Relaxed surfaces of Hf4AlC2 (Cmcm)

Miller indices refer to the conventional cell with roughly a = 3.4 Å, b = 11.3 Å, c = 11.8 Å. A slab's termination, or an adsorbate's site, needn't be the most stable one. Unless it was free, the lattice is the bulk crystal's, which may come from another functional.

A (001) slab (2 Al, 4 C and 8 Hf atoms), relaxed in r2SCAN with the first 7 atoms held:
14
Lattice="3.3693 0 0 1.6847 5.6246 0 0 0 25.0818" pbc="T T F"
Al 1.685 4.28 6.062
Hf 1.685 0.907 6.436
Hf 3.369 2.97 7.925
C 1.685 1.518 8.524
Hf 0 0 9.196
C 3.369 4.096 9.897
Hf 1.685 2.692 10.441
Hf 3.369 4.713 12.132
Al 3.369 1.234 12.154
Hf 1.685 2.738 13.81
C 3.369 4.12 14.443
Hf 3.369 0.053 14.999
C 1.685 1.613 15.776
Hf 3.369 2.951 16.317

A (001) slab (2 Al, 4 C and 8 Hf atoms), relaxed in r2SCAN with the first 7 atoms held:
14
Lattice="3.3693 0 0 1.6847 5.6246 0 0 0 25.0818" pbc="T T F"
Hf 3.369 2.938 6.263
C 1.685 1.6 6.804
Hf 3.369 0.041 7.581
C 3.369 4.108 8.137
Hf 1.685 2.725 8.77
Al 3.369 1.231 10.441
Hf 3.369 4.704 10.441
Hf 1.685 2.695 12.151
C 3.369 4.089 12.686
Hf 3.369 0.018 13.345
C 1.685 1.521 14.057
Hf 3.369 2.976 14.661
Hf 1.685 0.899 16.137
Al 1.685 4.277 16.528

A (001) slab with H added as an adsorbate (6 Al, 12 C, 1 H and 24 Hf atoms), relaxed in r2SCAN with the first 21 atoms held:
43
Lattice="5.054 5.6246 0 -5.054 5.6246 0 0 0 25.0818" pbc="T T F"
Al -1.685 4.28 6.062
Al 1.685 4.28 6.062
Al 0 9.904 6.062
Hf -3.369 6.531 6.436
Hf 0 6.531 6.436
Hf 3.369 6.531 6.436
Hf 0 2.97 7.925
Hf -1.685 8.594 7.925
Hf 1.685 8.594 7.925
C -3.369 7.143 8.524
C 0 7.143 8.524
C 3.369 7.143 8.524
Hf 0 0 9.196
Hf -1.685 5.625 9.196
Hf 1.685 5.625 9.196
C -3.369 4.096 9.897
C 0 4.096 9.897
C 3.369 4.096 9.897
Hf -1.685 2.692 10.441
Hf 1.685 2.692 10.441
Hf 0 8.317 10.441
Al 0.008 1.223 12.146
Hf -3.361 4.713 12.131
Hf -0.009 4.713 12.131
Hf 3.369 4.703 12.136
Al 1.676 6.848 12.146
Al -1.685 6.869 12.156
Hf -1.685 2.719 13.782
Hf 1.681 2.727 13.822
Hf 0.003 8.352 13.822
C -3.363 4.113 14.433
C -0.006 4.113 14.433
C 3.369 4.108 14.456
Hf -0.002 0.062 14.997
Hf -1.685 5.633 15.025
Hf 1.687 5.686 14.997
C -3.367 7.212 15.793
C -0.002 7.212 15.793
C 3.369 7.235 15.752
Hf -0.027 2.969 16.299
Hf -1.685 8.54 16.325
Hf 1.712 8.593 16.299
H -1.685 4.28 16.794

A (001) slab with H added as an adsorbate (6 Al, 12 C, 1 H and 24 Hf atoms), relaxed in r2SCAN with the first 21 atoms held:
43
Lattice="5.054 5.6246 0 -5.054 5.6246 0 0 0 25.0818" pbc="T T F"
Hf 0 2.938 6.263
Hf -1.685 8.563 6.263
Hf 1.685 8.563 6.263
C -3.369 7.225 6.804
C 0 7.225 6.804
C 3.369 7.225 6.804
Hf 0 0.041 7.581
Hf -1.685 5.665 7.581
Hf 1.685 5.665 7.581
C -3.369 4.108 8.137
C 0 4.108 8.137
C 3.369 4.108 8.137
Hf -1.685 2.725 8.77
Hf 1.685 2.725 8.77
Hf 0 8.349 8.77
Al 0 1.231 10.441
Hf -3.369 4.704 10.441
Hf 0 4.704 10.441
Hf 3.369 4.704 10.441
Al -1.685 6.856 10.441
Al 1.685 6.856 10.441
Hf -1.689 2.698 12.157
Hf 1.685 2.69 12.157
Hf 0.004 8.322 12.157
C -3.369 4.098 12.675
C -0.003 4.084 12.689
C 3.372 4.084 12.689
Hf -0.004 0.012 13.343
Hf -1.681 5.636 13.343
Hf 1.685 5.634 13.319
C -3.369 7.137 14.068
C 0.015 7.144 14.052
C 3.354 7.144 14.052
Hf -0.004 2.964 14.671
Hf -1.681 8.589 14.671
Hf 1.685 8.626 14.684
Hf 0.025 6.478 16.108
Hf 3.344 6.478 16.108
Hf -3.369 6.519 16.154
Al 1.685 4.245 16.538
Al -1.657 4.311 16.516
H 1.685 7.544 16.457
Al -0.028 9.936 16.516
